Relaxed structures: P63mc GaN(0001)A on 6H SiC(0001)B

4 cells of GaN(0001)A on 4 of SiC(0001)B, with [2-1-10] along [11-20]; the film is strained by −3.4% and −3.4% in the plane and +1.7% along its normal. The learned potential PET-MAD placed the film on the substrate, for up to three pairs of terminations. DFT then relaxed up to 6 Å on each side of the interface, with the rest of the substrate held and the rest of the film rigid, and the same atoms of each slab alone.

The interface (36 C, 36 Ga, 36 N and 36 Si atoms), relaxed in r2SCAN+rVV10:
144
Lattice="6.1485 0 0 -3.0743 5.3248 0 0 0 60.48" pbc="T T F"
C -1.537 4.437 7.589
Si 4.612 0.888 8.228
Si 1.535 0.819 8.477
Si -0.059 3.586 8.48
Si 3.133 3.585 8.479
C -0.014 1.767 8.938
C 3.088 1.767 8.934
C 1.537 4.454 8.937
C -1.537 4.438 9.295
Si -0.007 1.772 10.91
Si 3.079 1.77 10.908
Si 1.537 4.445 10.908
Si -1.538 4.436 11.077
C 1.536 2.662 11.511
C 3.091 0.009 11.56
C 6.13 0.011 11.561
C 4.609 2.641 11.562
Si 0 0 13.454
Si 3.074 0 13.454
Si -1.537 2.662 13.454
Si 1.537 2.662 13.454
C 0 1.775 14.085
C 3.074 1.775 14.085
C -1.537 4.437 14.085
C 1.537 4.437 14.085
Si 0 1.775 15.97
Si 3.074 1.775 15.97
Si -1.537 4.437 15.97
Si 1.537 4.437 15.97
C 1.537 0.887 16.596
C 4.611 0.887 16.596
C 0 3.55 16.596
C 3.074 3.55 16.596
Si 1.537 0.887 18.482
Si 4.611 0.887 18.482
Si 0 3.55 18.482
Si 3.074 3.55 18.482
C 0 0 19.106
C 3.074 0 19.106
C -1.537 2.662 19.106
C 1.537 2.662 19.106
Si 0 0 20.997
Si 3.074 0 20.997
Si -1.537 2.662 20.997
Si 1.537 2.662 20.997
C 1.537 0.887 21.628
C 4.611 0.887 21.628
C 0 3.55 21.628
C 3.074 3.55 21.628
Si 1.537 0.887 23.513
Si 4.611 0.887 23.513
Si 0 3.55 23.513
Si 3.074 3.55 23.513
C 0.002 1.774 24.139
C 3.073 1.774 24.138
C -1.537 4.439 24.138
C 1.537 4.437 24.134
Si -0.005 1.777 26.028
Si 3.078 1.777 26.027
Si -1.538 4.432 26.028
Si 1.537 4.437 26.017
C 4.611 2.662 26.64
C 0.007 5.32 26.65
C 1.537 2.671 26.651
C 3.066 5.32 26.651
Si 0.016 0.009 28.54
Si 3.057 0.009 28.539
Si 1.536 2.642 28.54
Si 4.611 2.662 28.543
C -0.005 1.776 29.146
C 3.078 1.776 29.146
C -1.538 4.431 29.146
N 1.536 4.436 29.109
Ga 0.006 1.77 31.166
Ga 3.067 1.77 31.166
Ga -1.538 4.444 31.166
Ga 1.536 4.437 31.226
N 1.537 0.887 31.886
N 4.611 0.888 31.866
N -0.002 3.548 31.866
N 3.075 3.549 31.866
Ga 1.537 0.888 33.815
Ga 4.611 0.889 33.815
Ga -0.001 3.55 33.815
Ga 3.075 3.55 33.815
N -0.002 1.776 34.497
N 3.075 1.776 34.497
N -1.538 4.436 34.497
N 1.537 4.438 34.495
Ga 0 1.775 36.439
Ga 3.074 1.775 36.439
Ga -1.538 4.438 36.439
Ga 1.537 4.438 36.439
N 1.537 0.888 37.138
N 4.611 0.888 37.138
N 0 3.55 37.138
N 3.074 3.55 37.138
Ga 1.536 0.887 39.075
Ga 4.611 0.887 39.075
Ga -0.001 3.55 39.075
Ga 3.073 3.55 39.075
N -0.001 1.775 39.773
N 3.073 1.775 39.773
N -1.538 4.437 39.773
N 1.536 4.437 39.773
Ga 0 1.775 41.711
Ga 3.074 1.775 41.711
Ga -1.538 4.438 41.711
Ga 1.537 4.438 41.711
N 1.537 0.888 42.409
N 4.611 0.888 42.409
N 0 3.55 42.409
N 3.074 3.55 42.409
Ga 1.536 0.887 44.347
Ga 4.611 0.887 44.347
Ga -0.001 3.55 44.347
Ga 3.073 3.55 44.347
N -0.001 1.775 45.045
N 3.073 1.775 45.045
N -1.538 4.437 45.045
N 1.536 4.437 45.045
Ga 0 1.775 46.983
Ga 3.074 1.775 46.983
Ga -1.538 4.438 46.983
Ga 1.537 4.438 46.983
N 1.537 0.888 47.681
N 4.611 0.888 47.681
N 0 3.55 47.681
N 3.074 3.55 47.681
Ga 1.538 0.868 49.619
Ga 4.611 0.888 49.617
Ga -0.016 3.561 49.62
Ga 3.094 3.562 49.62
N -0.009 1.77 50.303
N 3.083 1.77 50.304
N -1.535 4.438 50.289
N 1.538 4.448 50.305
Ga 0.175 1.871 52.236
Ga 2.905 1.874 52.238
Ga 1.538 4.235 52.238
Ga -1.534 4.438 52.297
N 1.54 0.857 52.912
N -0.025 3.562 52.909
N 3.102 3.564 52.91

The strained slab of P63mc GaN(0001)A alone (36 Ga and 36 N atoms), relaxed in r2SCAN+rVV10:
72
Lattice="6.1485 0 0 -3.0743 5.3248 0 0 0 38.4" pbc="T T F"
N -1.538 2.664 7.654
Ga -0.155 1.866 8.807
Ga 3.229 1.866 8.807
Ga -1.538 4.261 8.807
N 1.537 0.889 9.257
Ga 1.536 4.439 9.437
N 4.611 0.894 9.775
N -0.005 3.549 9.775
N 3.078 3.549 9.775
Ga 1.537 0.89 11.436
Ga 4.611 0.905 11.684
Ga -0.014 3.544 11.684
Ga 3.087 3.545 11.684
N 0.035 1.757 12.301
N 3.038 1.757 12.301
N 1.537 4.44 12.348
N -1.538 4.481 12.301
Ga 0 1.778 14.253
Ga 3.074 1.778 14.253
Ga -1.537 4.441 14.253
Ga 1.537 4.441 14.253
N 1.537 0.891 14.951
N 4.611 0.891 14.951
N 0 3.553 14.951
N 3.074 3.553 14.951
Ga 1.536 0.891 16.889
Ga 4.611 0.891 16.889
Ga -0.001 3.553 16.889
Ga 3.074 3.553 16.889
N -0.001 1.778 17.587
N 3.073 1.778 17.587
N -1.538 4.44 17.587
N 1.536 4.44 17.587
Ga 0 1.778 19.524
Ga 3.074 1.778 19.524
Ga -1.537 4.441 19.524
Ga 1.537 4.441 19.524
N 1.537 0.891 20.222
N 4.611 0.891 20.222
N 0 3.553 20.222
N 3.074 3.553 20.222
Ga 1.536 0.891 22.16
Ga 4.611 0.891 22.16
Ga -0.001 3.553 22.16
Ga 3.074 3.553 22.16
N -0.001 1.778 22.858
N 3.073 1.778 22.858
N -1.538 4.44 22.858
N 1.536 4.44 22.858
Ga 0 1.778 24.796
Ga 3.074 1.778 24.796
Ga -1.537 4.441 24.796
Ga 1.537 4.441 24.796
N 1.537 0.891 25.494
N 4.611 0.891 25.494
N 0 3.553 25.494
N 3.074 3.553 25.494
Ga 1.538 0.871 27.432
Ga 4.611 0.891 27.43
Ga -0.016 3.564 27.433
Ga 3.094 3.565 27.433
N -0.009 1.773 28.117
N 3.084 1.774 28.118
N -1.535 4.442 28.102
N 1.538 4.451 28.118
Ga 0.175 1.874 30.05
Ga 2.905 1.877 30.051
Ga 1.538 4.239 30.051
Ga -1.534 4.441 30.11
N 1.541 0.86 30.725
N -0.025 3.566 30.722
N 3.102 3.567 30.724

The interface (36 C, 36 Ga, 36 N and 36 Si atoms), relaxed in r2SCAN+rVV10:
144
Lattice="6.1485 0 0 -3.0743 5.3248 0 0 0 60.48" pbc="T T F"
Si -1.491 4.412 7.25
Si 0.003 1.832 7.251
Si 1.49 4.412 7.252
C -0.001 0.001 7.474
C -1.518 2.674 7.504
C 1.524 2.672 7.502
C -0.001 5.307 7.502
Si 3.074 0.032 9.365
Si 1.565 2.648 9.364
Si 4.585 2.648 9.366
Si 0 0.001 9.476
C 0 1.78 10.011
C 3.074 1.776 10.03
C -1.533 4.436 10.011
C 1.532 4.436 10.011
Si 0 1.775 11.912
Si 3.074 1.775 11.912
Si -1.537 4.437 11.912
Si 1.537 4.437 11.912
C 1.537 0.887 12.538
C 4.611 0.887 12.538
C 0 3.55 12.538
C 3.074 3.55 12.538
Si 1.537 0.887 14.424
Si 4.611 0.887 14.424
Si 0 3.55 14.424
Si 3.074 3.55 14.424
C 0 0 15.048
C 3.074 0 15.048
C -1.537 2.662 15.048
C 1.537 2.662 15.048
Si 0 0 16.939
Si 3.074 0 16.939
Si -1.537 2.662 16.939
Si 1.537 2.662 16.939
C 1.537 0.887 17.57
C 4.611 0.887 17.57
C 0 3.55 17.57
C 3.074 3.55 17.57
Si 1.537 0.887 19.455
Si 4.611 0.887 19.455
Si 0 3.55 19.455
Si 3.074 3.55 19.455
C 0 1.775 20.081
C 3.074 1.775 20.081
C -1.537 4.437 20.081
C 1.537 4.437 20.081
Si 0 1.775 21.966
Si 3.074 1.775 21.966
Si -1.537 4.437 21.966
Si 1.537 4.437 21.966
C 0 0 22.591
C 3.074 0 22.591
C -1.537 2.662 22.591
C 1.537 2.662 22.591
Si 3.074 0 24.481
Si -1.537 2.662 24.481
Si 1.537 2.662 24.481
Si -3.074 5.324 24.497
C 0 1.785 25.117
C 3.074 1.774 25.096
C -1.527 4.431 25.117
C 1.527 4.431 25.117
Si 0 1.773 27.009
Si 3.074 1.774 26.981
Si -1.538 4.437 27.009
Si 1.538 4.437 27.009
C 1.541 0.888 27.577
C 4.608 0.888 27.578
C 3.074 3.545 27.578
C 0 3.549 27.719
Ga 1.519 0.875 29.542
Ga 4.63 0.875 29.542
Ga 3.075 3.57 29.543
Si 0 3.549 29.613
N -1.438 2.718 30.259
N 1.439 2.718 30.259
N 0 5.21 30.259
N -3.074 5.324 30.312
Ga -1.526 2.667 32.222
Ga 1.527 2.667 32.222
Ga -3.074 5.324 32.22
Ga 0.001 5.312 32.222
N 1.543 0.89 32.895
N 4.606 0.89 32.895
N 0.001 3.549 32.921
N 3.075 3.542 32.895
Ga 1.538 0.887 34.846
Ga 4.612 0.887 34.846
Ga 0.001 3.549 34.846
Ga 3.075 3.549 34.846
N -1.537 2.662 35.545
N 1.538 2.662 35.545
N -3.074 5.324 35.545
N 0.001 5.324 35.545
Ga -1.537 2.661 37.482
Ga 1.537 2.661 37.482
Ga -3.074 5.323 37.482
Ga 0 5.323 37.482
N 1.537 0.886 38.18
N 4.611 0.886 38.18
N 0 3.549 38.18
N 3.074 3.549 38.18
Ga 1.538 0.887 40.118
Ga 4.612 0.887 40.118
Ga 0.001 3.549 40.118
Ga 3.075 3.549 40.118
N -1.537 2.662 40.816
N 1.538 2.662 40.816
N -3.074 5.324 40.816
N 0.001 5.324 40.816
Ga -1.537 2.661 42.754
Ga 1.537 2.661 42.754
Ga -3.074 5.323 42.754
Ga 0 5.323 42.754
N 1.537 0.886 43.452
N 4.611 0.886 43.452
N 0 3.549 43.452
N 3.074 3.549 43.452
Ga 1.538 0.887 45.39
Ga 4.612 0.887 45.39
Ga 0.001 3.549 45.39
Ga 3.075 3.549 45.39
N -1.537 2.662 46.088
N 1.538 2.662 46.088
N -3.074 5.324 46.088
N 0.001 5.324 46.088
Ga -1.536 2.661 48.033
Ga 0.006 0.001 48.053
Ga 3.071 0.001 48.052
Ga 1.539 2.656 48.052
N 1.538 0.886 48.701
N 4.612 0.893 48.693
N -0.005 3.545 48.691
N 3.082 3.545 48.694
Ga 1.536 0.884 50.75
Ga 4.611 0.861 50.685
Ga 0.022 3.56 50.681
Ga 3.054 3.559 50.686
N 1.536 2.662 51.243
N 0.001 5.321 51.244
N 3.072 5.321 51.245
N 4.612 2.659 51.32
Ga -1.505 2.673 53.248

The strained slab of P63mc GaN(0001)A alone (36 Ga and 36 N atoms), relaxed in r2SCAN+rVV10:
72
Lattice="6.1485 0 0 -3.0743 5.3248 0 0 0 38.4" pbc="T T F"
Ga 1.588 0.918 7.543
Ga 4.562 0.916 7.544
Ga 3.074 3.49 7.544
N -1.462 2.705 7.853
N 1.462 2.706 7.852
N 0 5.24 7.853
N -3.073 5.324 7.876
Ga -1.506 2.68 9.797
Ga 1.507 2.68 9.796
Ga 0 5.29 9.797
Ga 0.001 0 9.919
N 1.549 0.894 10.518
N 4.601 0.894 10.518
N 3.075 3.537 10.518
N 0.001 3.55 10.548
Ga 1.538 0.889 12.466
Ga 4.612 0.889 12.466
Ga 0.001 3.551 12.466
Ga 3.075 3.551 12.466
N 0.001 0.002 13.164
N 3.075 0.002 13.164
N -1.536 2.664 13.164
N 1.538 2.664 13.164
Ga 0 0.001 15.102
Ga 3.075 0.001 15.102
Ga -1.537 2.664 15.102
Ga 1.538 2.664 15.102
N 1.538 0.889 15.8
N 4.612 0.889 15.8
N 0 3.551 15.8
N 3.075 3.551 15.8
Ga 1.538 0.889 17.738
Ga 4.612 0.889 17.738
Ga 0.001 3.551 17.738
Ga 3.075 3.551 17.738
N 0.001 0.002 18.436
N 3.075 0.002 18.436
N -1.536 2.664 18.436
N 1.538 2.664 18.436
Ga 0 0.001 20.374
Ga 3.075 0.001 20.374
Ga -1.537 2.664 20.374
Ga 1.538 2.664 20.374
N 1.538 0.889 21.072
N 4.612 0.889 21.072
N 0 3.551 21.072
N 3.075 3.551 21.072
Ga 1.538 0.889 23.009
Ga 4.612 0.889 23.009
Ga 0.001 3.551 23.009
Ga 3.075 3.551 23.009
N 0.001 0.002 23.707
N 3.075 0.002 23.707
N -1.536 2.664 23.707
N 1.538 2.664 23.707
Ga 0.006 0.003 25.673
Ga 3.071 0.004 25.672
Ga -1.536 2.663 25.653
Ga 1.539 2.659 25.672
N 1.538 0.889 26.32
N 4.613 0.896 26.313
N -0.004 3.547 26.311
N 3.082 3.547 26.314
Ga 4.612 0.863 28.305
Ga 0.022 3.563 28.301
Ga 3.055 3.562 28.306
Ga 1.537 0.887 28.369
N -1.536 2.662 28.94
N 1.537 2.664 28.863
N 0.002 5.324 28.864
N 3.072 5.323 28.865
Ga -1.505 2.675 30.868

The interface (36 C, 36 Ga, 36 N and 36 Si atoms), relaxed in r2SCAN+rVV10:
144
Lattice="6.1485 0 0 -3.0743 5.3248 0 0 0 60.48" pbc="T T F"
Si 1.538 0.93 7.228
Si 0.037 3.525 7.228
Si 3.036 3.524 7.227
C 0.026 1.786 7.514
C 3.053 1.784 7.51
C -1.538 4.434 7.475
C 1.537 4.404 7.512
Si -0.006 1.771 9.396
Si 3.081 1.769 9.394
Si 1.538 4.443 9.394
Si -1.538 4.436 9.486
C 3.078 0 10.028
C 6.144 0.002 10.028
C 1.538 2.662 10.047
C 4.61 2.658 10.028
Si 0 0 11.933
Si 3.074 0 11.933
Si -1.537 2.662 11.933
Si 1.537 2.662 11.933
C 0 1.775 12.564
C 3.074 1.775 12.564
C -1.537 4.437 12.564
C 1.537 4.437 12.564
Si 0 1.775 14.449
Si 3.074 1.775 14.449
Si -1.537 4.437 14.449
Si 1.537 4.437 14.449
C 1.537 0.887 15.075
C 4.611 0.887 15.075
C 0 3.55 15.075
C 3.074 3.55 15.075
Si 1.537 0.887 16.961
Si 4.611 0.887 16.961
Si 0 3.55 16.961
Si 3.074 3.55 16.961
C 0 0 17.585
C 3.074 0 17.585
C -1.537 2.662 17.585
C 1.537 2.662 17.585
Si 0 0 19.476
Si 3.074 0 19.476
Si -1.537 2.662 19.476
Si 1.537 2.662 19.476
C 1.537 0.887 20.107
C 4.611 0.887 20.107
C 0 3.55 20.107
C 3.074 3.55 20.107
Si 1.537 0.887 21.992
Si 4.611 0.887 21.992
Si 0 3.55 21.992
Si 3.074 3.55 21.992
C 0 1.775 22.618
C 3.074 1.775 22.618
C -1.537 4.437 22.618
C 1.537 4.437 22.618
Si 0 1.775 24.499
Si 3.074 1.773 24.508
Si -1.536 4.438 24.508
Si 1.535 4.438 24.508
C 0 0.009 25.131
C 3.074 0 25.114
C -1.53 2.657 25.131
C 1.528 2.658 25.131
Si 3.073 0 27.004
Si 1.538 2.663 27.029
Si 4.609 2.663 27.028
Si 3.073 5.322 27.028
C 3.073 1.771 27.604
C -1.535 4.439 27.604
C 1.533 4.439 27.605
C -0.001 1.774 27.742
Si -0.001 1.775 29.636
Ga 3.073 1.797 29.567
Ga -1.557 4.426 29.567
Ga 1.555 4.426 29.567
N 1.437 0.944 30.283
N 4.709 0.944 30.283
N -0.001 3.436 30.283
N 3.073 3.55 30.338
Ga 1.526 0.894 32.245
Ga 4.621 0.894 32.245
Ga -0.001 3.538 32.245
Ga 3.073 3.55 32.245
N -0.001 1.775 32.945
N 3.073 1.768 32.919
N -1.532 4.441 32.919
N 1.53 4.441 32.919
Ga -0.001 1.775 34.87
Ga 3.073 1.775 34.87
Ga -1.538 4.438 34.87
Ga 1.536 4.438 34.87
N 1.536 0.888 35.568
N 4.61 0.888 35.568
N -0.001 3.55 35.568
N 3.073 3.55 35.568
Ga 1.536 0.887 37.506
Ga 4.61 0.887 37.506
Ga -0.001 3.55 37.506
Ga 3.073 3.55 37.506
N -0.001 1.775 38.204
N 3.073 1.775 38.204
N -1.538 4.437 38.204
N 1.536 4.437 38.204
Ga -0.001 1.775 40.142
Ga 3.073 1.775 40.142
Ga -1.538 4.438 40.142
Ga 1.536 4.438 40.142
N 1.536 0.888 40.84
N 4.61 0.888 40.84
N -0.001 3.55 40.84
N 3.073 3.55 40.84
Ga 1.536 0.887 42.778
Ga 4.61 0.887 42.778
Ga -0.001 3.55 42.778
Ga 3.073 3.55 42.778
N -0.001 1.775 43.476
N 3.073 1.775 43.476
N -1.538 4.437 43.476
N 1.536 4.437 43.476
Ga -0.001 1.775 45.413
Ga 3.073 1.775 45.413
Ga -1.538 4.438 45.413
Ga 1.536 4.438 45.413
N 1.536 0.888 46.111
N 4.61 0.888 46.111
N -0.001 3.55 46.111
N 3.073 3.55 46.111
Ga 1.537 0.882 48.076
Ga 4.611 0.887 48.057
Ga -0.005 3.552 48.076
Ga 3.079 3.552 48.076
N -0.006 1.771 48.715
N 3.08 1.771 48.717
N -1.538 4.437 48.724
N 1.536 4.444 48.717
Ga 0.02 1.786 50.705
Ga 3.053 1.785 50.71
Ga 1.535 4.411 50.709
Ga -1.539 4.435 50.773
N 1.535 0.888 51.266
N 4.611 0.885 51.344
N 0 3.547 51.268
N 3.07 3.547 51.269
Ga 4.642 0.899 53.272
